Relaxed structures: I4/mmm In(101) on Pm-3m TmAu(110)

13 cells of In(101) on 7 of TmAu(110), with [15-1] along [1-1-2]; the film is strained by +0.6% and −2.2% in the plane and +1.5% along its normal. The learned potential PET-MAD placed the film on the substrate, for up to three pairs of terminations. DFT then relaxed up to 6 Å on each side of the interface, with the rest of the substrate held and the rest of the film rigid, and the same atoms of each slab alone.

The interface (Au35In65Tm35), relaxed in r2SCAN+rVV10:
135
Lattice="-7.0191 4.9633 0 -10.5287 -9.9265 0 0 0 38.4" pbc="T T F"
Tm -14.039 -4.964 7.308
Tm -10.53 -4.964 7.308
Tm -7.02 -4.964 7.308
Tm -10.53 -0.001 7.308
Tm -7.02 -0.001 7.308
Tm -3.51 -0.001 7.308
Tm -0.001 -0.001 7.308
Au -12.289 -7.447 7.617
Au -8.779 -7.447 7.617
Au -12.289 -2.484 7.617
Au -8.779 -2.484 7.617
Au -5.27 -2.484 7.617
Au -8.779 2.48 7.617
Au -5.27 2.48 7.617
Au -15.794 -4.969 9.802
Au -12.284 -4.969 9.802
Au -8.774 -4.97 9.802
Au -12.284 -0.006 9.802
Au -8.774 -0.006 9.802
Au -5.265 -0.006 9.802
Au -1.755 -0.006 9.802
Tm -10.531 -7.452 10
Tm -14.041 -2.488 10
Tm -10.531 -2.488 10
Tm -7.022 -2.488 10
Tm -3.512 -2.488 10
Tm -7.022 2.475 10
Tm -3.512 2.475 10
Au -12.283 -7.445 12.548
Au -8.774 -7.445 12.548
Tm -14.038 -4.963 12.548
Tm -10.529 -4.963 12.548
Tm -7.019 -4.963 12.548
Au -12.283 -2.482 12.548
Au -8.774 -2.482 12.548
Au -5.264 -2.482 12.548
Tm -10.529 0 12.548
Tm -7.019 0 12.548
Tm -3.51 0 12.548
Tm 0 0 12.548
Au -8.774 2.482 12.548
Au -5.264 2.482 12.548
Tm -10.535 -7.43 14.958
Tm -14.035 -2.474 14.98
Tm -10.542 -2.504 14.983
Tm -7.027 -2.509 14.962
Tm -3.486 -2.492 15.007
Au -8.819 -0.04 15.047
Tm -7.033 2.479 15.021
Tm -3.56 2.482 15.001
Au -12.297 -4.97 15.124
Au -15.761 -4.937 15.067
Au -12.289 -0.01 15.108
Au -5.243 -0.033 15.053
Au -1.795 0.021 15.061
Au -8.784 -4.972 15.153
Au -12.308 -7.44 17.224
Au -5.269 -2.493 17.25
Au -8.774 -7.443 17.252
Au -12.291 -2.48 17.269
Au -8.789 -2.488 17.263
Au -8.743 2.485 17.39
Au -5.33 2.48 17.38
Tm -10.529 -9.903 17.516
Tm -7.053 -0.034 17.503
Tm -14.039 -4.995 17.61
Tm -10.544 -4.995 17.624
Tm -7.035 -4.936 17.617
Tm -10.558 0.023 17.598
Tm -3.528 -0.016 17.597
In -14.05 -2.586 19.808
In -10.585 -2.397 19.816
In -13.28 -7.905 19.924
In -10.195 -7.748 19.902
In -7.423 -2.2 19.929
In -4.314 -2.053 19.979
In -15.81 -5.755 20.133
In -1.456 -0.963 20.11
In -8.783 0.772 20.12
In -5.605 0.933 20.1
In -12.265 -5.047 20.331
In -8.789 -4.984 20.327
In -5.345 -4.906 20.337
In -9.223 -1.513 22.634
In -11.855 -7.561 22.729
In -8.655 -7.252 22.694
In -12.469 -2.013 22.698
In -5.985 -1.148 22.692
In -13.956 -4.985 22.819
In -2.81 -0.733 22.81
In -10.892 1.247 22.819
In -7.684 1.604 22.811
In -4.514 1.962 22.782
In -6.634 4.584 22.807
In -10.487 -4.521 22.881
In -7.168 -4.116 22.874
In -11.257 -9.246 25.518
In -13.146 -6.574 25.518
In -9.907 -6.192 25.518
In -6.667 -5.81 25.518
In -15.036 -3.901 25.518
In -11.796 -3.52 25.518
In -8.557 -3.138 25.518
In -5.317 -2.756 25.518
In -10.447 -0.465 25.518
In -7.207 -0.083 25.518
In -3.967 0.298 25.518
In -9.097 2.589 25.518
In -5.857 2.971 25.518
In -9.745 -8.122 28.196
In -14.875 -5.831 28.196
In -11.635 -5.449 28.196
In -8.395 -5.067 28.196
In -5.156 -4.686 28.196
In -13.525 -2.777 28.196
In -10.285 -2.395 28.196
In -7.046 -2.013 28.196
In -3.806 -1.631 28.196
In -8.935 0.66 28.196
In -5.696 1.041 28.196
In -2.456 1.423 28.196
In -7.585 3.714 28.196
In -11.478 -7.361 30.925
In -8.238 -6.979 30.925
In -16.607 -5.071 30.925
In -13.368 -4.689 30.925
In -10.128 -4.307 30.925
In -6.888 -3.925 30.925
In -12.018 -1.634 30.925
In -8.778 -1.253 30.925
In -5.539 -0.871 30.925
In -2.299 -0.489 30.925
In -10.668 1.42 30.925
In -7.429 1.802 30.925
In -4.189 2.184 30.925

The strained slab of I4/mmm In(101) alone (In65), relaxed in r2SCAN+rVV10:
65
Lattice="-7.0191 4.9633 0 -10.5287 -9.9265 0 0 0 24" pbc="T T F"
In -10.375 -8.422 6.607
In -15.505 -6.131 6.607
In -12.265 -5.749 6.607
In -9.025 -5.368 6.607
In -5.786 -4.986 6.607
In -14.155 -3.077 6.607
In -10.915 -2.695 6.607
In -7.676 -2.313 6.607
In -4.436 -1.932 6.607
In -9.565 0.359 6.607
In -6.326 0.741 6.607
In -3.086 1.123 6.607
In -8.216 3.414 6.607
In -11.913 -7.524 9.302
In -8.673 -7.143 9.302
In -17.042 -5.234 9.302
In -13.803 -4.852 9.302
In -10.563 -4.47 9.302
In -7.324 -4.088 9.302
In -4.084 -3.706 9.302
In -12.453 -1.797 9.302
In -9.213 -1.416 9.302
In -5.974 -1.034 9.302
In -2.734 -0.652 9.302
In -7.864 1.639 9.302
In -4.624 2.02 9.302
In -13.697 -6.824 11.98
In -10.458 -6.442 11.98
In -7.218 -6.061 11.98
In -15.587 -4.152 11.98
In -12.347 -3.77 11.98
In -9.108 -3.388 11.98
In -5.868 -3.006 11.98
In -10.998 -0.715 11.98
In -7.758 -0.334 11.98
In -4.518 0.048 11.98
In -1.279 0.43 11.98
In -9.648 2.339 11.98
In -6.408 2.721 11.98
In -10.296 -8.372 14.658
In -15.425 -6.081 14.658
In -12.186 -5.699 14.658
In -8.946 -5.317 14.658
In -5.707 -4.936 14.658
In -14.076 -3.027 14.658
In -10.836 -2.645 14.658
In -7.596 -2.263 14.658
In -4.357 -1.881 14.658
In -9.486 0.409 14.658
In -6.247 0.791 14.658
In -3.007 1.173 14.658
In -8.136 3.464 14.658
In -12.029 -7.611 17.387
In -8.789 -7.23 17.387
In -13.919 -4.939 17.387
In -10.679 -4.557 17.387
In -7.439 -4.175 17.387
In -4.2 -3.793 17.387
In -12.569 -1.885 17.387
In -9.329 -1.503 17.387
In -6.09 -1.121 17.387
In -2.85 -0.739 17.387
In -7.979 1.552 17.387
In -4.74 1.933 17.387
In -6.63 4.606 17.387
